Relaxed structures: Pm-3m TbZn(110) on P41212 MgAs4(101)

10 cells of TbZn(110) on 2 of MgAs4(101), with [2-2-1] along [010]; the film is strained by +2.8% and −1.1% in the plane and −0.4% along its normal. The learned potential PET-MAD placed the film on the substrate, for up to three pairs of terminations. DFT then relaxed up to 6 Å on each side of the interface, with the rest of the substrate held and the rest of the film rigid, and the same atoms of each slab alone.

The interface (160 As, 40 Mg, 50 Tb and 50 Zn atoms), relaxed in r2SCAN+rVV10:
300
Lattice="-10.801 0 0 -5.4005 -16.7407 0 0 0 50.4" pbc="T T F"
As -10.977 -13.763 6.997
As -5.576 -13.763 6.997
Mg -15.217 -16.012 7.282
Mg -9.817 -16.012 7.282
As -13.039 -9.844 7.729
As -7.638 -9.844 7.729
As -5.905 -1.406 7.783
As -0.504 -1.406 7.783
Mg -9.285 -12.018 8.013
Mg -3.884 -12.018 8.013
As -10.447 -7.279 8.197
As -5.046 -7.279 8.197
As -12.935 -16.525 8.55
As -7.535 -16.525 8.55
As -10.936 -5.083 8.68
As -5.536 -5.083 8.68
As -8.934 -3.769 9.122
As -3.534 -3.769 9.122
As -11.602 -14.548 9.226
As -6.202 -14.548 9.226
As -11.31 -10.638 9.239
As -5.91 -10.638 9.239
As -8.375 -8.084 9.239
As -2.974 -8.084 9.239
As -13.583 -13.347 9.955
As -8.182 -13.347 9.955
As -10.364 -1.942 9.969
As -4.964 -1.942 9.969
As -10.31 -8.848 10.548
As -4.91 -8.848 10.548
As -8.579 -0.425 10.653
As -3.179 -0.425 10.653
Mg -11.889 -6.613 10.874
Mg -6.489 -6.613 10.874
As -12.584 -11.528 11.145
As -7.183 -11.528 11.145
As -7.985 -4.427 11.253
As -2.584 -4.427 11.253
Mg -15.16 -14.85 11.446
Mg -9.76 -14.85 11.446
Mg -6.986 -2.033 12.117
Mg -1.585 -2.033 12.117
As -10.677 -12.42 12.305
As -5.277 -12.42 12.305
As -9.855 -5.275 12.535
As -4.455 -5.275 12.535
Mg -9.167 -10.191 12.703
Mg -3.766 -10.191 12.703
As -11.339 -16.383 12.956
As -5.939 -16.383 12.956
As -12.963 -8.013 12.956
As -7.563 -8.013 12.956
As -13.141 -14.869 13.57
As -7.74 -14.869 13.57
As -10.925 -3.526 13.842
As -5.524 -3.526 13.842
As -8.461 -6.238 14.336
As -3.061 -6.238 14.336
As -9.047 -2.067 14.294
As -3.646 -2.067 14.294
As -11.747 -13.007 14.408
As -6.346 -13.007 14.408
As -11.162 -8.836 14.367
As -5.761 -8.836 14.367
As -13.625 -11.548 14.861
As -8.224 -11.548 14.861
As -10.441 -0.205 15.132
As -5.04 -0.205 15.132
As -14.039 -15.432 15.746
As -8.639 -15.432 15.746
As -10.263 -7.061 15.746
As -4.862 -7.061 15.746
Mg -11.867 -4.883 16
Mg -6.467 -4.883 16
As -12.555 -9.799 16.168
As -7.155 -9.799 16.168
As -7.977 -2.654 16.398
As -2.577 -2.654 16.398
Mg -9.735 -13.07 16.537
Mg -4.334 -13.07 16.537
Mg -7.035 -0.262 17.277
Mg -1.634 -0.262 17.277
As -10.677 -10.678 17.417
As -5.277 -10.678 17.417
As -9.855 -3.533 17.647
As -4.455 -3.533 17.647
Mg -9.167 -8.449 17.815
Mg -3.766 -8.449 17.815
As -11.339 -14.64 18.068
As -5.939 -14.64 18.068
As -7.563 -6.27 18.068
As -2.162 -6.27 18.068
As -13.141 -13.127 18.682
As -7.74 -13.127 18.682
As -10.925 -1.783 18.954
As -5.524 -1.783 18.954
As -8.461 -4.496 19.448
As -3.061 -4.496 19.448
As -9.047 -0.325 19.406
As -3.646 -0.325 19.406
As -11.747 -11.265 19.52
As -6.346 -11.265 19.52
As -11.162 -7.094 19.479
As -5.761 -7.094 19.479
As -13.625 -9.806 19.973
As -8.224 -9.806 19.973
As -10.44 -15.203 20.244
As -5.04 -15.203 20.244
As -14.039 -13.69 20.858
As -8.639 -13.69 20.858
As -10.263 -5.319 20.858
As -4.862 -5.319 20.858
Mg -6.467 -3.14 21.111
Mg -1.066 -3.14 21.111
As -12.555 -8.057 21.28
As -7.155 -8.057 21.28
As -7.977 -0.912 21.51
As -2.577 -0.912 21.51
Mg -9.735 -11.328 21.649
Mg -4.334 -11.328 21.649
Mg -12.435 -15.26 22.389
Mg -7.035 -15.26 22.389
As -10.677 -8.935 22.529
As -5.277 -8.935 22.529
As -9.855 -1.791 22.759
As -4.455 -1.791 22.759
Mg -9.167 -6.707 22.927
Mg -3.766 -6.707 22.927
As -11.339 -12.898 23.18
As -5.939 -12.898 23.18
As -7.563 -4.528 23.18
As -2.162 -4.528 23.18
As -13.141 -11.385 23.794
As -7.74 -11.385 23.794
As -5.524 -0.041 24.066
As -0.124 -0.041 24.066
As -14.447 -15.323 24.518
As -9.047 -15.323 24.518
As -11.747 -9.523 24.632
As -6.346 -9.523 24.632
As -11.162 -5.351 24.591
As -5.761 -5.351 24.591
As -8.461 -2.754 24.559
As -3.061 -2.754 24.559
As -8.224 -8.064 25.084
As -2.824 -8.064 25.084
As -10.441 -13.461 25.356
As -5.04 -13.461 25.356
As -14.039 -11.948 25.97
As -8.639 -11.948 25.97
As -10.263 -3.577 25.97
As -4.862 -3.577 25.97
Mg -6.467 -1.398 26.223
Mg -1.066 -1.398 26.223
As -12.555 -6.314 26.391
As -7.155 -6.314 26.391
As -13.417 -15.935 26.643
As -7.958 -15.882 26.605
Mg -9.86 -9.624 26.732
Mg -4.295 -9.559 26.8
Mg -7.022 -13.505 27.445
As -5.236 -7.151 27.609
Mg -12.689 -13.55 27.725
As -10.705 -7.194 27.691
As -9.963 -0.111 27.735
As -9.856 -16.57 27.907
Mg -9.146 -5.077 28.021
Mg -3.694 -4.955 28.046
As -11.874 -10.965 28.085
As -7.495 -2.974 28.173
As -2.1 -2.75 28.248
As -5.761 -11.32 28.351
As -7.485 -9.79 29.006
As -13.456 -9.402 29.064
As -5.586 -15.195 29.19
As -10.767 -14.758 29.299
As -8.57 -1.225 29.426
As -9.128 -13.003 29.649
As -5.671 -3.622 29.638
As -3.164 -1.033 29.631
As -6.157 -7.877 29.734
As -11.187 -3.675 29.723
As -11.898 -7.615 29.776
As -14.359 -14.139 30.049
As -10.411 -10.973 30.021
As -8.164 -6.544 30.266
As -2.985 -6.151 30.454
Mg -12.305 -16.407 30.595
As -4.486 -11.963 30.568
Mg -6.885 -12.763 30.899
Mg -12.894 -11.059 31.049
As -5.061 -1.692 31.07
Mg -1.167 -0.033 31.1
As -10.056 -2.051 31.152
As -6.806 -4.831 31.443
As -1.993 -4.142 31.457
As -7.613 -10.222 31.576
Tb -10.248 -8.789 31.907
Tb -9.657 -12.364 32.619
As -7.347 -14.627 32.721
Tb -9.951 -15.91 32.819
Tb -7.091 -7.442 32.884
Tb -15.17 -14.016 32.989
Tb -5.091 -10.562 32.979
As -12.883 -16.047 33.053
As -13.075 -9.294 33.087
Tb -12.811 -6.379 33.28
Tb -3.476 -2.577 33.309
Tb -8.378 -3.819 33.462
Zn -5.267 -5.156 33.642
Zn -11.864 -13.879 33.688
Zn -9.881 -6.349 33.71
Zn -11.415 -3.735 33.68
Zn -6.411 -1.588 33.699
Tb -9.761 -0.816 33.675
Zn -13.082 -11.71 33.756
Zn -4.398 -7.897 33.792
Zn -1.867 -0.182 33.776
Zn -7.019 -12.482 33.971
Zn -8.292 -9.996 33.967
Zn -7.6 -5.824 35.548
Zn -11.254 -11.063 35.556
Zn -6.373 -9.091 35.61
Zn -2.603 -4.264 35.723
Zn -3.889 -0.487 35.658
Tb -7.303 -14.813 35.815
Zn -10.336 -13.985 35.769
Zn -5.367 -12.078 35.781
Tb -12.236 -16.391 35.907
Tb -3.253 -9.717 35.944
Tb -9.528 -8.231 35.892
Tb -5.72 -3.147 36.024
Zn -8.611 -2.207 36.031
Zn -15.322 -15.814 36.061
Zn -12.412 -7.136 36.082
Tb -4.704 -6.458 36.126
Tb -10.446 -4.811 36.116
Tb -1 -1.649 36.085
Tb -13.419 -13.177 36.162
Tb -8.378 -11.501 36.256
Zn -6.796 -16.539 38.509
Tb -9.767 -15.702 38.509
Zn -12.737 -14.865 38.509
Tb -4.906 -14.028 38.509
Zn -7.876 -13.191 38.509
Tb -10.847 -12.354 38.509
Zn -13.817 -11.517 38.509
Tb -5.986 -10.68 38.509
Zn -8.957 -9.843 38.509
Tb -11.927 -9.006 38.509
Zn -4.096 -8.169 38.509
Tb -7.066 -7.332 38.509
Zn -10.037 -6.495 38.509
Tb -2.206 -5.658 38.509
Zn -5.176 -4.821 38.509
Tb -8.146 -3.983 38.509
Zn -11.117 -3.147 38.509
Tb -3.286 -2.309 38.509
Zn -6.256 -1.472 38.509
Tb -9.227 -0.635 38.509
Tb -12.197 -16.538 40.996
Zn -15.163 -15.701 41.035
Tb -7.337 -14.864 40.996
Zn -10.303 -14.027 41.035
Tb -13.277 -13.19 40.996
Zn -5.442 -12.353 41.035
Tb -8.417 -11.516 40.996
Zn -11.383 -10.679 41.035
Tb -3.556 -9.842 40.996
Zn -6.522 -9.005 41.035
Tb -9.497 -8.168 40.996
Zn -12.463 -7.331 41.035
Tb -4.636 -6.494 40.996
Zn -7.602 -5.657 41.035
Tb -10.577 -4.82 40.996
Zn -2.742 -3.983 41.035
Tb -5.717 -3.146 40.996
Zn -8.682 -2.309 41.035
Tb -0.856 -1.472 40.996
Zn -3.822 -0.635 41.035
Zn -6.796 -16.539 43.459
Tb -9.763 -15.705 43.47
Zn -12.736 -14.865 43.459
Tb -4.903 -14.031 43.47
Zn -7.876 -13.191 43.459
Tb -10.843 -12.357 43.47
Zn -13.816 -11.517 43.459
Tb -5.983 -10.683 43.47
Zn -8.956 -9.843 43.459
Tb -11.923 -9.009 43.47
Zn -4.096 -8.169 43.459
Tb -7.063 -7.335 43.47
Zn -10.036 -6.495 43.459
Tb -2.203 -5.661 43.47
Zn -5.176 -4.821 43.459
Tb -8.143 -3.986 43.47
Zn -11.116 -3.147 43.459
Tb -3.283 -2.312 43.47
Zn -6.256 -1.473 43.459
Tb -9.223 -0.638 43.47

The strained slab of Pm-3m TbZn(110) alone (50 Tb and 50 Zn atoms), relaxed in r2SCAN+rVV10:
100
Lattice="-10.801 0 0 -5.4005 -16.7407 0 0 0 23.04" pbc="T T F"
Zn -6.822 -16.47 6.616
Tb -9.794 -15.637 6.613
Zn -12.762 -14.802 6.616
Tb -4.93 -13.961 6.613
Zn -7.901 -13.131 6.616
Tb -10.871 -12.288 6.613
Zn -13.843 -11.449 6.616
Tb -6.013 -10.615 6.613
Zn -8.982 -9.774 6.615
Tb -11.952 -8.94 6.613
Zn -4.121 -8.107 6.616
Tb -7.09 -7.265 6.613
Zn -10.061 -6.431 6.616
Tb -2.231 -5.592 6.613
Zn -5.201 -4.753 6.615
Tb -8.172 -3.919 6.613
Zn -11.142 -3.082 6.615
Tb -3.31 -2.243 6.613
Zn -6.282 -1.408 6.616
Tb -9.252 -0.57 6.613
Tb -12.222 -16.474 9.044
Zn -15.19 -15.634 8.998
Tb -7.361 -14.8 9.045
Zn -10.33 -13.962 8.998
Tb -13.301 -13.125 9.042
Zn -5.469 -12.289 8.999
Tb -8.441 -11.452 9.042
Zn -11.41 -10.613 8.998
Tb -3.582 -9.778 9.044
Zn -6.55 -8.94 8.998
Tb -9.521 -8.103 9.045
Zn -12.491 -7.266 8.998
Tb -4.661 -6.429 9.043
Zn -7.631 -5.592 8.998
Tb -10.602 -4.756 9.043
Zn -2.77 -3.917 8.998
Tb -5.741 -3.082 9.043
Zn -8.71 -2.244 8.997
Tb -0.88 -1.407 9.043
Zn -3.85 -0.57 8.998
Zn -6.824 -16.474 11.523
Tb -9.794 -15.637 11.523
Zn -12.765 -14.8 11.523
Tb -4.934 -13.963 11.523
Zn -7.904 -13.126 11.523
Tb -10.875 -12.289 11.523
Zn -13.845 -11.452 11.523
Tb -6.014 -10.615 11.523
Zn -8.985 -9.778 11.523
Tb -11.955 -8.941 11.523
Zn -4.124 -8.104 11.523
Tb -7.094 -7.267 11.523
Zn -10.065 -6.43 11.523
Tb -2.234 -5.593 11.523
Zn -5.204 -4.756 11.523
Tb -8.174 -3.919 11.523
Zn -11.145 -3.082 11.523
Tb -3.314 -2.245 11.523
Zn -6.284 -1.408 11.523
Tb -9.255 -0.571 11.523
Tb -12.225 -16.474 14.011
Zn -15.191 -15.637 14.05
Tb -7.364 -14.8 14.011
Zn -10.331 -13.963 14.05
Tb -13.305 -13.126 14.011
Zn -5.47 -12.289 14.05
Tb -8.445 -11.451 14.011
Zn -11.411 -10.615 14.05
Tb -3.584 -9.777 14.011
Zn -6.55 -8.941 14.05
Tb -9.525 -8.103 14.011
Zn -12.491 -7.267 14.05
Tb -4.664 -6.429 14.011
Zn -7.63 -5.592 14.05
Tb -10.605 -4.755 14.011
Zn -2.77 -3.918 14.05
Tb -5.744 -3.081 14.011
Zn -8.71 -2.244 14.05
Tb -0.884 -1.407 14.011
Zn -3.85 -0.57 14.05
Zn -6.824 -16.475 16.473
Tb -9.791 -15.64 16.485
Zn -12.764 -14.801 16.473
Tb -4.931 -13.966 16.485
Zn -7.904 -13.127 16.473
Tb -10.871 -12.292 16.485
Zn -13.844 -11.453 16.473
Tb -6.011 -10.618 16.485
Zn -8.984 -9.778 16.473
Tb -11.951 -8.944 16.485
Zn -4.123 -8.104 16.473
Tb -7.091 -7.27 16.485
Zn -10.064 -6.43 16.473
Tb -2.23 -5.596 16.485
Zn -5.204 -4.756 16.473
Tb -8.171 -3.922 16.485
Zn -11.144 -3.082 16.473
Tb -3.31 -2.248 16.485
Zn -6.284 -1.408 16.473
Tb -9.251 -0.574 16.485

The interface (160 As, 40 Mg, 50 Tb and 50 Zn atoms), relaxed in r2SCAN+rVV10:
300
Lattice="-10.801 0 0 -5.4005 -16.7407 0 0 0 50.4" pbc="T T F"
As -12.33 -5.555 6.864
As -6.929 -5.555 6.864
As -9.006 -6.771 7.456
As -3.605 -6.771 7.456
Mg -7.345 -3.187 7.722
Mg -1.944 -3.187 7.722
As -12.742 -9.713 7.811
As -7.342 -9.713 7.811
As -5.834 -1.125 7.924
As -0.433 -1.125 7.924
As -13.072 -16.366 8.537
As -7.671 -16.366 8.537
Mg -14.363 -11.649 8.518
Mg -8.962 -11.649 8.518
As -10.747 -5.618 8.808
As -5.347 -5.618 8.808
As -11.567 -14.624 9.297
As -6.167 -14.624 9.297
As -11.174 -10.584 9.429
As -5.773 -10.584 9.429
As -8.216 -8.065 9.377
As -2.815 -8.065 9.377
As -9.34 -3.653 9.352
As -3.939 -3.653 9.352
As -13.482 -13.429 10.09
As -8.082 -13.429 10.09
As -10.572 -1.745 10.18
As -5.171 -1.745 10.18
As -10.139 -8.805 10.702
As -4.738 -8.805 10.702
As -8.616 -0.378 10.71
As -3.215 -0.378 10.71
Mg -11.829 -6.694 11.068
Mg -6.429 -6.694 11.068
As -12.55 -11.523 11.257
As -7.15 -11.523 11.257
As -8.045 -4.401 11.295
As -2.644 -4.401 11.295
Mg -15.284 -14.87 11.471
Mg -9.883 -14.87 11.471
Mg -7.088 -1.975 12.279
Mg -1.688 -1.975 12.279
As -10.677 -12.42 12.431
As -5.277 -12.42 12.431
As -9.855 -5.275 12.661
As -4.455 -5.275 12.661
Mg -9.167 -10.191 12.829
Mg -3.766 -10.191 12.829
As -11.339 -16.383 13.082
As -5.939 -16.383 13.082
As -12.963 -8.013 13.082
As -7.563 -8.013 13.082
As -13.141 -14.869 13.696
As -7.74 -14.869 13.696
As -10.925 -3.526 13.968
As -5.524 -3.526 13.968
As -9.047 -2.067 14.42
As -3.646 -2.067 14.42
As -11.747 -13.007 14.534
As -6.346 -13.007 14.534
As -11.162 -8.836 14.493
As -5.761 -8.836 14.493
As -8.461 -6.238 14.462
As -3.061 -6.238 14.462
As -13.625 -11.548 14.987
As -8.224 -11.548 14.987
As -10.441 -0.205 15.258
As -5.04 -0.205 15.258
As -14.039 -15.432 15.872
As -8.639 -15.432 15.872
As -10.263 -7.061 15.872
As -4.862 -7.061 15.872
Mg -11.867 -4.883 16.125
Mg -6.467 -4.883 16.125
As -12.555 -9.799 16.294
As -7.155 -9.799 16.294
As -7.977 -2.654 16.524
As -2.577 -2.654 16.524
Mg -9.735 -13.07 16.663
Mg -4.334 -13.07 16.663
Mg -7.035 -0.262 17.403
Mg -1.634 -0.262 17.403
As -10.677 -10.678 17.543
As -5.277 -10.678 17.543
As -9.855 -3.533 17.773
As -4.455 -3.533 17.773
Mg -9.167 -8.449 17.941
Mg -3.766 -8.449 17.941
As -11.339 -14.64 18.194
As -5.939 -14.64 18.194
As -7.563 -6.27 18.194
As -2.162 -6.27 18.194
As -13.141 -13.127 18.808
As -7.74 -13.127 18.808
As -10.925 -1.783 19.08
As -5.524 -1.783 19.08
As -9.047 -0.325 19.532
As -3.646 -0.325 19.532
As -11.747 -11.265 19.646
As -6.346 -11.265 19.646
As -11.162 -7.094 19.605
As -5.761 -7.094 19.605
As -8.461 -4.496 19.573
As -3.061 -4.496 19.573
As -13.625 -9.806 20.098
As -8.224 -9.806 20.098
As -10.44 -15.203 20.37
As -5.04 -15.203 20.37
As -14.039 -13.69 20.984
As -8.639 -13.69 20.984
As -10.263 -5.319 20.984
As -4.862 -5.319 20.984
Mg -6.467 -3.14 21.237
Mg -1.066 -3.14 21.237
As -12.555 -8.057 21.405
As -7.155 -8.057 21.405
As -7.977 -0.912 21.636
As -2.577 -0.912 21.636
Mg -9.735 -11.328 21.775
Mg -4.334 -11.328 21.775
Mg -12.435 -15.26 22.515
Mg -7.035 -15.26 22.515
As -10.677 -8.935 22.654
As -5.277 -8.935 22.654
As -9.855 -1.791 22.884
As -4.455 -1.791 22.884
Mg -9.167 -6.707 23.053
Mg -3.766 -6.707 23.053
As -11.339 -12.898 23.306
As -5.939 -12.898 23.306
As -7.563 -4.528 23.306
As -2.162 -4.528 23.306
As -13.141 -11.385 23.92
As -7.74 -11.385 23.92
As -5.524 -0.041 24.191
As -0.124 -0.041 24.191
As -14.447 -15.323 24.644
As -9.047 -15.323 24.644
As -11.162 -5.351 24.716
As -5.761 -5.351 24.716
As -8.461 -2.754 24.685
As -3.061 -2.754 24.685
As -11.747 -9.523 24.758
As -6.346 -9.523 24.758
As -8.224 -8.064 25.21
As -2.824 -8.064 25.21
As -10.441 -13.461 25.482
As -5.04 -13.461 25.482
As -14.039 -11.948 26.096
As -8.639 -11.948 26.096
As -10.263 -3.577 26.096
As -4.862 -3.577 26.096
Mg -6.467 -1.398 26.349
Mg -1.066 -1.398 26.349
As -12.555 -6.314 26.517
As -7.155 -6.314 26.517
As -13.479 -15.938 26.844
As -8.014 -15.925 26.783
Mg -9.794 -9.601 26.77
Mg -4.377 -9.641 26.857
Mg -12.316 -13.485 27.558
As -5.19 -7.142 27.588
As -10.671 -7.22 27.781
As -10.006 -16.73 27.94
Mg -7.194 -13.584 27.864
Mg -3.838 -4.932 28.234
As -9.924 -0.178 28.16
As -7.504 -3.171 28.297
As -2.276 -2.743 28.259
As -11.212 -11.188 28.431
As -5.67 -11.53 28.523
Mg -9.579 -4.875 28.487
As -7.382 -9.891 28.614
As -13.105 -9.869 28.892
As -10.891 -14.952 29.317
As -6.209 -7.978 29.577
As -8.235 -1.278 29.566
As -3.275 -1.108 29.646
As -5.295 -15.251 29.797
As -11.706 -8.044 29.84
As -5.878 -4.007 29.933
As -11.403 -3.346 29.903
Mg -9.477 -10.159 30.243
As -8.837 -14.019 30.252
As -2.832 -6.624 30.299
As -8.516 -7.587 30.432
As -14.092 -14.542 30.963
As -5.287 -11.775 30.991
Mg -12.153 -16.436 31.089
As -2.399 -4.397 31.108
As -5.033 -2.075 31.125
Mg -7.398 -16.122 31.209
As -13.921 -10.604 31.211
As -9.121 -5.457 31.352
Mg -4.486 -8.302 31.539
As -9.942 -12.29 31.651
As -9.137 -2.109 31.694
As -6.729 -10.021 31.815
Tb -7.073 -4.026 32.594
Tb -15.385 -16.307 32.819
Tb -11.515 -2.894 32.946
Tb -9.725 -14.688 33.177
Tb -14.467 -12.877 33.217
Tb -7.584 -7.721 33.217
As -5.157 -5.97 33.168
Tb -2.052 -6.145 33.279
As -10.651 -7.817 33.409
Zn -3.859 -3.607 33.42
Tb -7.821 -11.864 33.507
Tb -12.85 -9.683 33.583
Tb -5.225 -1.057 33.747
Zn -2.136 -0.306 33.743
Zn -12.611 -15.599 33.79
Zn -6.545 -14.419 33.818
Zn -9.761 -9.92 33.846
Zn -9.722 -5.448 33.809
Zn -11.146 -12.187 33.86
Zn -8.183 -1.593 33.888
Zn -5.289 -10.229 33.965
Zn -4.156 -7.906 34.132
Zn -10.832 -0.98 35.5
Zn -15.225 -14.861 35.659
Zn -8.082 -9.854 35.806
Zn -6.226 -2.982 35.843
Zn -9.281 -13.108 35.914
Zn -14.131 -11.154 35.946
Tb -4.332 -5.324 35.936
Zn -12.027 -4.753 35.923
Zn -7.369 -5.973 35.964
Tb -9.184 -3.601 36.028
Tb -2.918 -2.174 36.016
Zn -10.395 -16.058 36.077
Tb -12.325 -13.741 36.077
Zn -13.296 -7.773 36.095
Tb -7.415 -15.51 36.239
Tb -6.091 -12.281 36.188
Tb -10.086 -7.19 36.161
Tb -11.068 -10.598 36.263
Tb -7.886 -0.333 36.293
Tb -5.429 -8.757 36.372
Tb -15.712 -16.32 38.6
Zn -12.741 -15.483 38.6
Tb -9.771 -14.645 38.6
Zn -6.801 -13.809 38.6
Tb -14.632 -12.972 38.6
Zn -11.661 -12.134 38.6
Tb -8.691 -11.297 38.6
Zn -5.721 -10.46 38.6
Tb -13.551 -9.623 38.6
Zn -10.581 -8.786 38.6
Tb -7.611 -7.949 38.6
Zn -4.641 -7.112 38.6
Tb -12.471 -6.275 38.6
Zn -9.501 -5.438 38.6
Tb -6.531 -4.601 38.6
Zn -3.561 -3.764 38.6
Tb -11.391 -2.927 38.6
Zn -8.421 -2.09 38.6
Tb -5.451 -1.253 38.6
Zn -2.48 -0.416 38.6
Zn -10.307 -16.32 41.126
Tb -7.341 -15.483 41.087
Zn -15.167 -14.646 41.126
Tb -12.201 -13.809 41.087
Zn -9.227 -12.972 41.126
Tb -6.261 -12.135 41.087
Zn -14.087 -11.298 41.126
Tb -11.121 -10.461 41.087
Zn -8.147 -9.624 41.126
Tb -5.181 -8.787 41.087
Zn -13.007 -7.95 41.126
Tb -10.041 -7.113 41.087
Zn -7.067 -6.276 41.126
Tb -4.101 -5.439 41.087
Zn -11.927 -4.602 41.126
Tb -8.961 -3.765 41.087
Zn -5.987 -2.927 41.126
Tb -3.021 -2.091 41.087
Zn -10.847 -1.254 41.126
Tb -7.881 -0.417 41.087
Zn -12.741 -15.482 43.55
Zn -6.8 -13.808 43.55
Zn -11.661 -12.134 43.55
Zn -5.72 -10.46 43.55
Zn -10.581 -8.786 43.55
Zn -4.64 -7.112 43.55
Zn -9.501 -5.438 43.55
Zn -3.56 -3.764 43.55
Zn -8.42 -2.09 43.55
Zn -2.48 -0.416 43.55
Tb -15.708 -16.317 43.561
Tb -9.768 -14.643 43.561
Tb -14.628 -12.969 43.561
Tb -8.688 -11.294 43.561
Tb -13.548 -9.62 43.561
Tb -7.607 -7.946 43.561
Tb -12.468 -6.272 43.561
Tb -6.527 -4.598 43.561
Tb -11.388 -2.924 43.561
Tb -5.447 -1.25 43.561
